Relaxed structures: amorphous SiO2/HfO2 with an oxide layer of 50% Ba and 50% Gd

Each slab has the added oxide between SiO2 below and HfO2 above. Learned potentials melted, quenched and relaxed it. DFT then relaxed only its middle, for up to 12 steps.

A slab (Ba4Gd4Hf24O106Si24), relaxed in r2SCAN:
162
Lattice="10.5 0 0 0 10.5 0 0 0 31" pbc="T T F"
O 4.485 0.013 5.441
O 4.401 7.62 5.504
O 4.502 2.638 5.988
Si 3.951 9.093 6.04
O 2.312 8.982 6.081
O 3.802 5.15 6.183
Si 5.057 1.201 6.438
O 6.688 1.162 6.603
O 2.048 3.235 6.816
Si 3.596 3.694 6.832
Si 4.222 6.594 6.785
O 0.42 6.954 7.218
Si 1.615 8.083 7.291
O 10.227 4.294 7.441
O 8.996 0.065 7.49
O 5.656 6.439 7.527
O 4.698 9.013 7.504
O 8.428 6.353 7.717
O 2.917 7.122 7.699
Si 7.608 0.792 7.919
Si 0.862 3.185 7.916
O 4.47 0.941 7.956
Si 9.959 5.845 7.957
O 0.477 1.61 8.099
O 0.916 9.347 8.091
Si 10.395 0.1 8.353
O 4.059 3.789 8.379
Si 6.963 6.134 8.419
O 6.933 4.547 8.71
Si 5.059 10.08 8.652
O 8.03 2.126 8.791
O 6.671 10.283 8.818
O 1.39 3.783 9.342
O 10.322 5.936 9.514
Si 7.245 3.266 9.615
O 6.926 6.945 9.817
O 4.278 9.53 9.899
O 10.064 0.032 9.976
Si 4.346 3.401 9.955
O 5.817 2.683 10.083
Si 0.922 5.02 10.26
O 2.172 5.932 10.666
O 8.93 8.362 10.735
O 4.592 4.854 10.773
O 3.354 2.553 10.858
O 8.128 3.666 10.912
Si 7.663 7.442 11.196
Si 3.879 8.93 11.326
Si 9.432 9.801 11.292
Si 3.578 5.923 11.439
O 0.086 4.565 11.547
O 4.285 7.361 11.456
O 2.25 8.849 11.473
Si 9.009 4.608 11.889
O 8.26 6.046 11.941
O 8.474 0.201 12.233
O 6.761 8.289 12.169
O 4.344 10.079 12.326
O 0.008 9.384 12.517
Gd 3.26 1.505 12.777
Si 1.445 8.747 12.86
O 3.292 5.442 12.995
O 0.78 2.102 13.138
Gd 6.415 10.258 13.25
O 9.052 3.89 13.359
Ba 5.966 4.286 13.416
O 5.294 1.876 13.471
O 1.444 7.269 13.536
Si 0.054 3.301 13.937
O 2.071 9.855 13.899
O 0.977 4.649 14.09
Si 2.078 5.827 14.068
Gd 9.731 0.41 14.387
O 5.299 8.937 14.605
O 2.999 1.493 15.188
O 7.654 0.324 15.253
Si 2.338 0.037 15.381
O 10.145 2.641 15.358
O 9.5 8.97 15.45
O 2.603 5.972 15.559
O 5.262 4.466 15.765
O 0.927 0.242 16.088
Si 4.768 8.812 16.068
O 3.284 9.536 16.247
Ba 5.483 1.719 16.368
Hf 8.117 9.372 16.727
O 4.584 7.352 16.767
Gd 1.454 2.461 16.935
Hf 3.984 5.305 16.998
O 7.636 7.463 17.028
Ba 1.015 7.902 17.017
O 5.846 9.462 17.125
Ba 8.284 4.883 17.266
O 0.428 4.164 17.621
O 3.458 3.511 17.808
O 9.543 9.28 18.224
Hf 6.04 7.56 18.291
O 8.619 1.4 18.397
O 6.456 3.017 18.385
O 5.314 5.568 18.511
O 2.367 6.042 18.538
O 1.266 1.14 18.748
O 9.937 6.593 18.683
O 4.237 1.222 18.912
O 7.18 9.11 19.322
Hf 10.007 0.431 19.366
Hf 4.742 3.187 19.44
Hf 0.512 4.966 19.397
O 2.283 8.921 19.409
O 9.145 4.2 19.749
O 7.311 6.531 19.66
Hf 8.874 7.856 19.776
Hf 2.803 0.273 19.881
Hf 7.84 2.661 19.861
O 4.836 7.85 19.891
Hf 2.819 7.124 20.183
O 6.491 1.318 20.747
O 3.906 5.05 20.715
O 9.426 1.706 20.845
O 6.316 3.911 20.808
O 0.994 6.45 20.841
O 9.806 9.451 20.785
Hf 5.783 5.936 20.864
Hf 5.979 9.761 20.885
O 1.246 3.652 20.997
O 4.061 2.428 21.29
O 1.558 0.643 21.424
O 4.048 10.22 21.496
O 9.211 7.227 21.773
O 6.635 8.147 21.764
O 3.535 7.385 22.07
Hf 0.33 2.2 22.221
Hf 3.014 3.899 22.323
Hf 5.695 2.109 22.587
Hf 0.012 5.732 22.642
O 6.39 5.821 22.736
Hf 10.291 9.12 22.725
O 6.511 0.061 22.794
O 1.966 5.431 22.939
Hf 2.869 0.34 23.174
O 10.059 3.765 23.22
O 10.018 0.597 23.316
O 2.117 2.268 23.346
Hf 7.732 7.383 23.255
O 4.751 3.892 23.448
O 7.539 2.472 23.511
O 1.584 9.395 23.477
O 0.497 7.306 23.725
Hf 2.589 7.464 23.729
O 8.674 9.063 23.872
O 4.586 1.083 23.997
O 8.795 5.805 23.961
Hf 8.307 0.721 24.432
O 3.706 9.197 24.429
Hf 5.625 9.648 24.411
Hf 5.393 5.605 24.471
Hf 8.432 3.848 24.646
O 6.191 7.676 24.581
O 3.639 6.337 24.973
O 6.777 4.607 25.445
O 6.865 0.029 25.601
O 9.03 2.192 25.55

A slab (Ba4Gd4Hf24O106Si24), relaxed in r2SCAN:
162
Lattice="10.5 0 0 0 10.5 0 0 0 30" pbc="T T F"
O 0.985 2.749 5.479
O 1.237 5.369 5.605
O 4.037 5.784 5.676
O 2.299 7.861 5.83
O 2.121 0.061 5.853
O 10.129 0.573 5.853
O 9.185 4.072 6.061
Si 1.067 1.28 6.188
O 7.373 2.01 6.241
Si 0.334 4.105 6.176
O 6.572 4.59 6.164
Si 2.515 6.272 6.153
O 6.233 7.219 6.224
O 8.583 8.67 6.158
Si 5.492 5.781 6.49
Si 7.741 3.559 6.692
Si 1.964 9.177 6.728
O 6.373 9.893 6.697
Si 9.562 9.841 6.766
Si 7.108 8.425 6.857
Si 7.122 0.737 7.256
O 0.416 9.106 7.278
O 8.574 0.166 7.783
O 1.441 1.63 7.757
O 0.587 4.054 7.776
O 2.531 6.176 7.771
O 5.068 5.57 8.051
O 2.905 9.26 8.054
O 7.752 3.458 8.348
O 3.155 3.699 8.321
O 7.347 8.009 8.416
O 6.284 1.317 8.512
Si 1.657 3.068 8.493
Si 3.575 5.255 8.605
Si 6.632 2.683 9.425
O 9.823 8.571 9.514
Si 3.212 9.612 9.62
Si 8.366 7.882 9.7
O 1.181 2.87 9.977
O 3.184 0.556 10.217
O 5.359 3.559 10.207
O 3.556 5.518 10.178
O 4.703 8.945 10.182
O 8.761 6.421 10.404
O 1.98 8.721 10.36
Si 0.408 8.833 10.708
O 7.528 8.829 10.702
O 7.36 2.117 10.761
Si 4.252 4.416 11.162
Si 5.993 9.032 11.168
O 0.106 10.336 11.269
Si 1.267 3.487 11.423
O 0.51 4.939 11.406
Si 9.888 6.131 11.611
O 2.894 3.647 11.817
O 0.095 7.612 11.787
O 6.146 10.475 11.958
Si 7.119 1.311 12.158
O 5.925 7.8 12.245
O 0.543 2.35 12.353
O 4.855 5.329 12.376
Si 10.276 0.864 12.51
O 8.649 0.979 12.638
Ba 2.999 10.264 12.72
O 9.14 5.706 12.97
Si 4.894 6.831 13.074
O 6.281 2.158 13.264
O 3.572 7.712 13.321
O 0.557 0.16 13.715
O 3.797 1.506 14.395
Ba 7.979 8.058 14.395
Si 5.329 2.041 14.62
Si 9.232 5.19 14.576
O 5.436 6.761 14.621
Ba 2.286 3.719 14.855
O 10.006 3.838 14.921
O 7.724 5.361 15.063
O 5.066 3.456 15.35
O 9.983 6.486 15.271
O 2.253 6.476 15.363
O 2.532 9.479 15.359
Hf 3.751 7.71 15.53
O 9.107 10.219 15.466
O 5.921 0.888 15.613
Hf 0.562 10.145 15.708
O 1.04 1.396 16.347
Gd 6.139 5.013 16.458
Gd 3.711 0.529 16.658
Hf 0.866 6.489 16.696
Gd 7.574 0.14 16.894
O 7.475 8.455 16.882
O 4.407 8.983 17.038
O 1.22 4.598 17.074
O 4.361 6.442 17.069
O 0.432 8.563 17.108
Gd 10.082 3.021 17.177
O 7.716 3.335 17.31
O 9.015 1.29 18.395
O 2.815 1.499 18.419
O 6.615 6.099 18.393
O 2.191 7.188 18.439
O 6.041 0.91 18.511
O 9.602 6.557 18.459
Hf 7.784 7.703 18.644
Hf 4.251 7.707 18.68
Hf 7.139 2.606 19.032
O 5.464 3.744 19.165
Hf 0.488 8.04 19.174
O 10.413 3.887 19.265
O 6.139 8.627 19.401
O 9.064 9.098 19.434
Ba 2.535 4.305 19.551
O 3.802 9.503 19.713
O 0.94 9.787 19.848
Hf 9.618 0.423 20.112
Hf 2.514 0.569 20.081
Hf 6.155 5.313 20.179
Hf 9.488 5.282 20.177
Hf 5.663 10.416 20.184
O 7.819 4.036 20.29
O 4.442 6.444 20.344
O 7.657 1.136 20.615
O 0.549 6.626 20.639
O 7.804 6.62 20.62
O 4.303 1.353 20.726
O 0.747 1.565 20.67
O 2.498 0.118 22.278
O 6.007 0.122 22.276
O 9.508 0.121 22.271
O 2.496 5.37 22.28
O 6.005 5.375 22.276
O 9.502 5.374 22.282
O 2.501 2.642 22.478
O 6.003 2.646 22.468
O 9.502 2.649 22.47
O 2.51 7.895 22.475
O 6.01 7.898 22.466
O 9.513 7.896 22.474
Hf 0.749 1.528 22.761
Hf 4.253 1.531 22.763
Hf 7.755 1.53 22.757
Hf 0.759 6.779 22.768
Hf 4.259 6.781 22.761
Hf 7.759 6.781 22.762
Hf 2.501 4.114 23.863
Hf 6.004 4.115 23.857
Hf 9.502 4.114 23.863
Hf 2.511 9.364 23.863
Hf 6.012 9.364 23.858
Hf 9.512 9.367 23.859
O 0.754 0.153 24.233
O 4.256 0.155 24.231
O 7.764 0.155 24.227
O 0.753 5.403 24.24
O 4.252 5.405 24.229
O 7.75 5.407 24.235
O 0.748 2.962 24.29
O 4.255 2.966 24.288
O 7.751 2.965 24.286
O 0.764 8.211 24.295
O 4.266 8.214 24.29
O 7.759 8.214 24.288

A slab (Ba4Gd4Hf24O106Si24), relaxed in r2SCAN:
162
Lattice="10.5 0 0 0 10.5 0 0 0 29" pbc="T T F"
O 5.09 1.649 5.048
O 3.092 10.142 5.03
O 2.459 2.173 5.063
O 7.808 2.2 5.312
O 2.63 7.328 5.337
Si 3.602 1.123 5.533
O 10.441 2.784 5.627
O 6.095 4.151 5.574
O 2.141 4.635 5.721
O 9.418 0.23 5.791
Si 6.279 2.517 5.764
O 0.182 6.115 5.783
Si 3.26 8.761 5.88
Si 1.507 3.139 5.96
Si 9.194 1.832 6.089
Si 1.749 6.162 6.113
O 4.846 8.746 6.104
O 8.343 5.433 6.22
O 9.32 8.074 6.347
O 6.265 6.781 6.52
Si 6.777 5.261 6.564
O 7.219 9.412 6.642
Si 9.443 6.507 6.719
Si 8.832 9.543 6.743
Si 6.088 8.315 7.01
O 3.617 1.126 7.164
O 6.202 2.205 7.363
O 2.619 8.9 7.358
O 1.699 2.822 7.555
O 8.988 1.961 7.714
O 1.749 6.509 7.72
O 6.53 4.688 8.064
Si 3.077 2.262 8.191
O 9.324 9.931 8.242
O 4.138 3.494 8.291
Si 5.746 3.326 8.441
O 9.465 6.393 8.35
Si 2.61 7.685 8.432
O 5.972 8.357 8.643
O 3.969 6.852 8.746
Si 9.389 0.925 8.917
O 3.161 1.493 9.629
O 0.301 0.851 9.699
O 1.698 7.976 9.725
Si 4.825 8.014 9.656
Si 8.973 5.771 9.784
O 6.308 3.009 9.919
O 8.834 4.139 9.944
O 4.017 9.409 9.879
O 8.313 1.404 10.049
O 7.542 6.333 10.326
Si 7.834 2.93 10.547
Si 3.454 0.254 10.646
O 10.124 6.392 10.771
Si 0.698 7.668 10.971
O 5.383 7.58 11.091
O 10.345 9.07 11.141
Si 0.512 0.12 11.183
O 2.088 10.317 11.338
Si 6.576 6.541 11.615
O 4.432 0.643 11.879
O 7.805 2.898 12.129
O 1.511 7.14 12.236
O 10.372 0.939 12.346
O 5.782 5.382 12.319
Ba 8.109 0.108 12.59
O 7.455 7.414 12.709
Ba 0.084 5.376 13.404
Ba 3.739 7.273 13.382
Si 4.338 0.627 13.554
Ba 6.161 3.47 13.914
O 5.908 0.652 14.008
O 3.735 2.023 14.142
O 3.6 9.8 14.124
Si 7.718 7.186 14.321
O 9.301 7.516 14.558
O 2.26 4.782 14.694
O 7.433 5.672 14.821
O 8.473 0.739 15.099
O 6.747 8.163 15.175
O 1.622 7.55 15.258
O 1.174 0.867 15.446
Gd 2.263 2.744 15.596
Gd 6.546 10.213 15.931
Gd 2.367 9.666 16.04
O 4.306 6.537 16.138
Hf 2.46 5.977 16.305
Hf 10.262 7.578 16.339
Hf 9.847 0.808 16.436
O 10.431 2.877 16.417
O 0.133 5.466 16.405
O 0.113 9.457 16.71
Gd 6.402 6.111 16.813
O 4.494 10.381 16.892
Si 10.191 4.192 17.321
O 6.019 4.054 17.447
O 2.672 4.2 17.377
O 8.582 7.226 17.419
O 8.086 10.383 17.503
O 1.504 7.255 17.773
O 8.697 4.312 17.971
O 2.294 0.554 18.155
Hf 4.269 0.429 18.735
O 9.82 1.24 18.729
O 6.12 1.283 18.715
O 6.272 7.393 18.681
O 0.483 4.104 18.788
Hf 7.902 0.594 19.283
O 4.101 2.606 19.304
Hf 5.855 3.549 19.257
Hf 2.611 4.059 19.348
Hf 8.282 7.599 19.338
O 9.888 8.87 19.392
O 4.523 5.253 19.521
O 4.325 9.091 19.523
Hf 0.948 0.547 19.607
Hf 0.911 7.573 19.637
O 9.826 6.283 19.842
Hf 9.194 4.381 19.908
Hf 4.853 7.268 19.947
O 7.718 2.654 20.108
O 1.78 2.293 20.192
O 7.479 5.603 20.159
O 2.135 5.931 20.177
O 1.838 9.301 20.211
O 7.42 9.341 20.175
O 0.665 0.577 21.763
O 5.914 0.572 21.775
O 0.66 4.072 21.764
O 5.91 4.067 21.777
O 0.662 7.574 21.765
O 5.911 7.563 21.776
O 3.194 0.571 21.959
O 8.443 0.57 21.968
O 3.19 4.076 21.961
O 8.437 4.067 21.977
O 3.192 7.574 21.961
O 8.44 7.569 21.972
Hf 2.076 2.323 22.242
Hf 2.075 5.824 22.245
Hf 2.077 9.324 22.245
Hf 7.326 2.317 22.263
Hf 7.326 5.818 22.263
Hf 7.329 9.319 22.259
Hf 4.66 0.57 23.356
Hf 9.918 0.571 23.354
Hf 4.659 4.071 23.357
Hf 9.917 4.068 23.355
Hf 4.659 7.57 23.357
Hf 9.916 7.57 23.355
O 0.713 2.323 23.721
O 5.956 2.317 23.736
O 0.712 5.821 23.721
O 5.956 5.816 23.736
O 0.711 9.325 23.72
O 5.955 9.32 23.726
O 3.513 2.322 23.772
O 8.77 2.317 23.788
O 3.513 5.824 23.776
O 8.771 5.821 23.785
O 3.512 9.322 23.779
O 8.77 9.321 23.785

A slab (Ba4Gd4Hf24O106Si24), relaxed in r2SCAN:
162
Lattice="10.5 0 0 0 10.5 0 0 0 30" pbc="T T F"
O 4.387 8.602 5.412
O 2.157 7.042 5.552
O 7.006 9.18 5.577
O 1.742 9.541 5.63
O 4.971 0.527 5.822
O 9.665 8.575 5.84
Si 2.89 8.423 5.988
Si 5.517 9.542 6.129
O 10.315 5.756 6.232
O 5.868 2.868 6.267
O 2.182 4.626 6.292
O 7.888 6.806 6.336
O 10.125 0.453 6.36
O 8.047 4.34 6.436
Si 8.16 8.385 6.411
Si 0.329 9.527 6.45
Si 1.388 6 6.529
O 3.144 2.26 6.575
Si 4.702 1.822 6.734
O 0.4 2.81 6.75
Si 8.85 5.644 6.901
Si 1.938 3.24 7.055
Si 7.188 3.207 7.158
Si 9.874 1.693 7.332
O 8.286 2.009 7.314
O 3.113 8.473 7.605
O 5.635 9.435 7.742
O 8.072 8.752 8.005
O 0.643 9.047 7.988
O 1.496 6.551 8.061
O 4.987 1.571 8.326
O 8.966 5.626 8.524
Si 1.843 8.073 8.529
O 1.97 3.516 8.64
O 6.578 3.609 8.628
O 10.328 1.296 8.816
Si 6.776 9.222 8.869
Si 5.522 2.666 9.398
O 6.24 7.985 9.758
O 7.128 10.486 9.781
Si 2.618 3.025 10.031
O 4.196 3.334 10.006
Si 9.191 5.595 10.13
O 2.042 8.164 10.134
Si 0.557 1.149 10.216
O 2.157 1.452 10.162
O 0.297 5.446 10.373
O 6.311 2.206 10.758
O 8.455 4.381 10.822
O 8.811 7.015 10.93
O 5.747 5.626 11.025
O 0.002 10.32 11.007
Si 5.71 7.211 11.061
Si 6.739 0.654 11.211
O 10.366 2.167 11.33
O 2.1 3.798 11.342
O 4.235 7.734 11.451
Si 2.622 7.777 11.618
Si 1.108 5.021 11.678
O 5.575 0.028 12.026
Si 9.734 0.841 12.079
O 8.119 0.866 12.054
Gd 6.795 4.157 12.107
O 2.057 6.286 12.097
O 6.667 7.695 12.332
Si 8.268 7.351 12.431
O 0.187 4.638 12.957
O 2.401 8.565 12.998
O 8.337 5.91 13.266
O 8.952 8.537 13.257
O 10.239 0.687 13.577
Ba 4.843 9.264 13.899
Si 9.568 5.144 14.084
O 5.962 3.949 14.163
Gd 2.13 6.808 14.633
Hf 9.116 9.909 14.737
O 8.937 3.826 14.776
Ba 1.109 2.583 14.902
O 2.516 4.702 14.938
O 10.382 6.152 15.025
O 7.608 0.56 15.084
O 3.856 2.428 15.301
Hf 4.476 4.557 15.348
O 4.346 6.616 15.338
Gd 7.165 2.673 15.732
O 3.452 10.38 15.988
O 0.034 0.176 16.172
O 1.723 8.105 16.399
O 8.72 8.841 16.379
Si 3.807 1.4 16.532
O 5.508 3.989 16.935
Hf 1.747 9.873 17.134
O 5.154 1.477 17.431
O 2.362 1.676 17.39
O 8.536 1.928 17.396
Ba 10.094 6.934 17.477
Hf 8.933 10.426 17.668
Ba 5.04 8.141 17.766
O 0.11 9.456 18.499
O 3.107 9.577 18.623
O 7.289 9.64 18.56
O 3.508 4.088 18.819
O 7.207 4.087 18.807
Hf 5.361 3.018 18.878
O 0.141 3.584 18.984
Hf 2.07 2.663 19.273
Hf 8.637 2.766 19.268
O 9.17 0.824 19.687
O 3.882 1.737 19.816
O 6.804 1.773 19.832
O 9.192 6.22 19.789
O 5.047 6.526 19.785
O 1.752 6.152 19.931
O 1.465 0.992 20.164
Hf 3.572 5.358 20.407
Gd 7.075 5.602 20.401
Hf 3.404 10.388 20.404
Hf 7.152 10.385 20.388
Hf 0.148 5.098 20.468
Hf 0.114 10.015 20.48
O 5.263 4.051 20.839
O 5.302 9.585 20.761
O 1.904 3.806 20.98
O 8.882 3.846 20.99
O 1.839 9.113 21.008
O 8.785 9.192 20.998
O 0.074 5.15 22.581
O 7.077 5.147 22.581
O 3.575 5.151 22.582
O 0.083 10.401 22.577
O 3.581 10.396 22.577
O 7.076 10.399 22.58
O 0.075 2.624 22.775
O 3.578 2.622 22.768
O 7.073 2.622 22.773
O 0.072 7.873 22.776
O 3.575 7.871 22.778
O 7.08 7.869 22.77
Hf 1.826 3.74 23.061
Hf 5.324 3.741 23.063
Hf 8.824 3.739 23.063
Hf 1.825 8.987 23.06
Hf 5.328 8.987 23.062
Hf 8.825 8.989 23.061
Hf 0.077 1.152 24.161
Hf 3.578 1.152 24.159
Hf 7.074 1.154 24.163
Hf 0.071 6.402 24.166
Hf 3.572 6.401 24.168
Hf 7.076 6.403 24.165
O 1.823 5.106 24.537
O 5.322 5.109 24.538
O 8.823 5.109 24.536
O 1.83 10.356 24.532
O 5.329 10.359 24.534
O 8.829 10.362 24.529
O 1.829 2.298 24.584
O 5.323 2.303 24.591
O 8.823 2.302 24.59
O 1.819 7.548 24.59
O 5.328 7.551 24.589
O 8.821 7.554 24.596

A slab (Ba4Gd4Hf24O106Si24), relaxed in r2SCAN:
162
Lattice="10.5 0 0 0 10.5 0 0 0 29" pbc="T T F"
O 2.104 0.169 5.241
O 1.002 2.716 5.179
O 2.278 7.878 5.2
O 9.487 4.816 5.296
O 1.642 5.239 5.307
O 3.65 2.209 5.444
O 10.461 9.365 5.503
Si 0.465 4.179 5.721
Si 2.14 1.703 5.793
Si 1.547 9.244 5.782
O 7.857 9.764 5.849
O 6.905 5.936 5.944
O 4.192 6.049 5.886
Si 2.596 6.413 5.905
O 9.032 7.354 5.886
O 5.622 3.816 6.043
O 6.033 1.217 6.215
Si 8.516 5.862 6.157
Si 9.152 8.893 6.315
Si 4.952 2.414 6.391
Si 5.515 5.344 6.558
Si 6.982 0.121 6.918
O 0.287 3.91 7.311
O 2.01 1.713 7.429
O 1.738 9.137 7.386
O 2.138 6.531 7.46
O 8.753 5.523 7.721
O 6.092 9.52 7.748
O 8.085 0.843 7.901
O 4.447 2.524 7.942
O 9.304 9.105 7.95
O 5.449 5.414 8.194
O 3.814 0.083 8.309
Si 2.284 7.912 8.283
Si 9.769 4.477 8.411
Si 3.244 1.565 8.472
O 3.886 8.082 8.531
Si 4.805 9.402 8.719
Si 8.967 10.43 8.985
O 9.056 3.298 9.182
O 10.411 5.549 9.428
O 10.328 0.682 9.494
O 1.601 7.564 9.739
O 6.651 3.742 9.803
Si 5.552 4.914 9.751
Ba 7.954 7.431 9.783
O 2.803 2.164 9.878
O 8.173 9.798 10.189
O 4.156 4.335 10.342
O 5.222 9.324 10.265
Si 8.042 3.314 10.437
Si 0.578 6.497 10.548
O 5.952 6.176 10.642
Si 0.572 1.026 10.917
Si 3.733 2.889 11.031
O 7.995 1.865 11.11
O 0.534 2.701 11.082
O 1.836 0.131 11.268
O 1.521 5.399 11.338
O 4.921 1.944 11.407
Ba 3.821 7.204 11.4
O 10.053 7.283 11.453
O 8.561 4.366 11.579
Si 1.231 3.89 11.963
Gd 5.498 0.028 12.246
O 10.093 0.611 12.22
O 2.727 3.347 12.261
Si 8.63 1.254 12.475
O 7.649 0.207 13.127
Si 9.036 4.112 13.128
O 3.952 9.095 13.052
O 0.188 4.193 13.203
Gd 1.795 9.798 13.358
O 8.752 2.534 13.529
Ba 8.612 7.971 13.969
O 5.061 1.166 14.11
O 8.214 5.082 14.097
O 2.345 1.008 14.429
O 2.291 7.841 14.722
O 6.501 9.093 14.708
O 0.167 9.255 15.047
Si 3.796 1.183 15.125
Gd 4.582 8.244 15.206
Gd 6.994 0.697 15.365
O 10.405 6.667 15.532
Si 0.94 7.907 15.589
O 6.462 3.009 15.835
Hf 7.013 4.847 15.799
O 5.507 6.2 15.778
O 3.749 2.521 16.014
Ba 0.364 2.723 16.069
O 4.161 10.352 16.092
O 8.916 0.686 16.566
O 8.633 4.947 16.986
O 1.03 8.129 17.251
O 1.093 0.737 17.374
O 0.936 4.853 17.43
O 3.7 8.048 17.438
O 8.942 8.12 17.42
O 6.235 0.967 17.506
Hf 5.033 2.873 17.516
Hf 10.046 9.902 17.548
Hf 10.034 6.315 17.616
O 6.11 8.247 17.636
O 6.211 4.705 17.701
O 3.781 4.424 17.983
Hf 4.869 6.358 17.985
Hf 4.801 9.93 18.051
O 3.904 1.445 18.434
O 8.679 2.826 18.908
Hf 2.092 4.737 19.017
Hf 2.225 8.091 19.004
Hf 7.568 8.159 18.998
Hf 2.09 0.988 19.067
Hf 7.539 1.205 19.065
Hf 7.669 4.52 19.078
O 8.663 10.02 19.054
O 8.649 6.307 19.176
O 3.348 6.437 19.329
O 3.317 9.744 19.348
O 1.341 2.867 19.448
O 0.815 6.46 19.424
O 0.8 9.762 19.449
O 6.148 2.857 19.468
O 6.135 6.463 19.529
O 6.172 9.91 19.57
O 7.308 1.127 21.139
O 7.311 4.634 21.142
O 7.309 8.126 21.146
O 2.061 1.131 21.151
O 2.064 4.628 21.158
O 2.061 8.124 21.151
O 4.781 1.119 21.339
O 10.036 1.129 21.341
O 4.786 4.622 21.348
O 10.037 4.626 21.345
O 4.785 8.12 21.345
O 10.036 8.127 21.339
Hf 0.654 2.877 21.64
Hf 5.897 2.871 21.623
Hf 0.655 6.377 21.636
Hf 5.903 6.372 21.633
Hf 0.652 9.877 21.631
Hf 5.899 9.872 21.628
Hf 3.317 1.119 22.736
Hf 8.564 1.126 22.725
Hf 3.32 4.619 22.741
Hf 8.564 4.626 22.728
Hf 3.317 8.118 22.736
Hf 8.567 8.126 22.728
O 2.025 2.871 23.114
O 7.272 2.878 23.09
O 2.025 6.378 23.113
O 7.274 6.377 23.107
O 2.025 9.876 23.102
O 7.273 9.882 23.097
O 4.468 2.866 23.158
O 9.712 2.875 23.16
O 4.468 6.368 23.163
O 9.714 6.378 23.154
O 4.468 9.868 23.161
O 9.714 9.876 23.154

A slab (Ba4Gd4Hf24O106Si24), relaxed in r2SCAN:
162
Lattice="10.5 0 0 0 10.5 0 0 0 30" pbc="T T F"
O 3.56 4.599 5.475
O 1.228 3.155 5.678
O 6.222 5.467 5.729
O 5.62 2.829 5.801
O 1.014 5.761 5.828
O 0.452 0.403 6.072
Si 5.069 4.354 6.121
Si 2.032 4.522 6.127
O 8.871 6.285 6.143
O 6.392 0.08 6.186
O 6.923 8.059 6.25
O 0.21 8.219 6.332
Si 7.275 6.494 6.484
Si 0.953 1.858 6.639
Si 10.4 6.647 6.629
Si 6.131 1.59 6.753
Si 10.399 9.663 7.005
Si 7.186 9.444 7.065
O 2.431 1.623 7.248
O 8.786 9.761 7.175
O 7.603 1.926 7.312
O 10.278 2.245 7.693
O 4.848 4.446 7.728
O 2.263 4.556 7.739
O 5.017 1.381 7.906
O 8.531 4.134 8.068
O 7.056 6.276 8.075
Si 8.781 2.547 8.2
O 0.083 6.417 8.239
Si 3.51 1.493 8.44
O 0.661 9.747 8.451
O 6.623 9.384 8.6
Si 3.548 4.322 8.697
Si 7.683 5.137 9.006
O 3.064 0.186 9.25
O 3.448 2.837 9.345
Si 10.38 5.937 9.749
Si 1.519 10.296 9.724
O 8.68 2.161 9.762
O 8.801 5.98 9.796
O 3.603 5.313 9.955
Si 7.025 9.846 10.103
O 8.693 10.016 10.074
O 0.505 0.998 10.237
O 6.886 4.794 10.416
O 6.354 0.719 10.506
Si 9.404 0.887 10.503
O 0.336 4.501 10.454
O 0.4 7.037 10.797
O 6.67 8.625 11.098
O 1.67 9.406 11.061
Gd 6.563 2.553 11.646
Si 3.665 4.979 11.569
O 2.381 4.061 12.019
O 4.895 4.07 12.019
Si 0.797 4.256 12.03
Si 7.413 5.52 11.975
O 9.064 1.148 12.068
O 8.631 6.594 12.168
O 3.38 6.408 12.279
Si 10.182 6.929 12.266
O 6.276 6.522 12.599
Si 6.326 8.203 12.618
Si 1.216 9.331 12.624
O 0.209 2.966 12.825
O 7.759 4.196 12.786
O 0.36 5.57 12.939
O 10.397 8.403 12.87
O 4.782 8.513 13.024
O 0.849 0.326 13.203
Si 10.167 1.478 13.241
Si 3.567 7.526 13.449
O 6.216 1.615 13.487
O 2.346 8.614 13.496
O 7.187 8.896 13.776
Ba 4.577 3.314 14.54
O 9.377 1.434 14.635
Gd 7.261 0.357 14.81
O 3.754 6.786 14.874
Ba 9.223 4.271 15.258
O 2.371 2.461 15.575
O 8.69 6.675 15.622
Ba 6.29 6.934 15.838
O 0.771 7.845 16.03
O 6.862 4.1 16.143
Ba 0.961 0.033 16.25
O 5.682 1.463 16.292
O 3.403 9.335 16.648
O 6.537 9.547 16.633
Gd 2.608 7.19 16.803
O 9.161 9.472 17.023
Hf 9.675 7.436 17.09
O 4.401 4.023 17.268
Hf 2.542 3.006 17.378
Hf 4.796 10.403 17.362
Hf 6.179 3.06 17.576
O 2.139 5.04 17.715
O 0.894 2.061 17.984
O 9.413 5.577 18.041
O 3.87 1.478 18.201
Hf 7.677 9.721 18.246
O 7.499 1.3 18.345
O 4.371 6.84 18.355
O 7.882 7.691 18.53
O 0.797 7.35 18.67
O 7.493 3.965 18.999
O 5.622 9.43 19.03
Hf 3.84 5.015 19.187
O 0.604 10.106 19.281
Gd 0.628 5.033 19.501
Hf 7.959 5.895 19.489
O 5.178 3.618 19.6
O 2.573 3.408 19.662
Hf 0.694 1.561 19.903
O 9.876 3.197 19.974
Hf 4.726 7.914 20.014
O 3.014 8.814 19.998
Hf 8.017 2.287 20.095
Hf 4.221 1.982 20.163
Hf 1.153 8.5 20.174
O 6.024 6.302 20.427
O 2.67 6.074 20.489
O 9.341 0.827 20.562
O 2.521 0.975 20.629
O 6.077 1.257 20.575
O 9.517 6.142 20.611
O 0.801 2.26 22.178
O 4.304 2.263 22.175
O 7.795 2.266 22.18
O 0.817 7.509 22.172
O 4.311 7.512 22.172
O 7.803 7.514 22.178
O 0.809 4.982 22.371
O 4.309 4.984 22.374
O 7.809 4.987 22.381
O 0.806 10.234 22.367
O 4.31 10.237 22.366
O 7.808 10.236 22.37
Hf 9.557 0.85 22.661
Hf 2.558 0.851 22.656
Hf 6.058 0.855 22.659
Hf 2.561 6.1 22.658
Hf 6.058 6.103 22.663
Hf 9.562 6.097 22.661
Hf 0.807 3.513 23.764
Hf 4.306 3.514 23.764
Hf 7.805 3.514 23.768
Hf 0.812 8.762 23.756
Hf 4.31 8.765 23.756
Hf 7.809 8.766 23.761
O 2.556 2.22 24.131
O 6.05 2.221 24.136
O 9.551 2.218 24.134
O 2.565 7.471 24.129
O 6.055 7.473 24.136
O 9.566 7.468 24.128
O 2.555 4.663 24.189
O 6.056 4.665 24.193
O 9.561 4.66 24.193
O 2.559 9.913 24.181
O 6.061 9.915 24.184
O 9.559 9.909 24.187
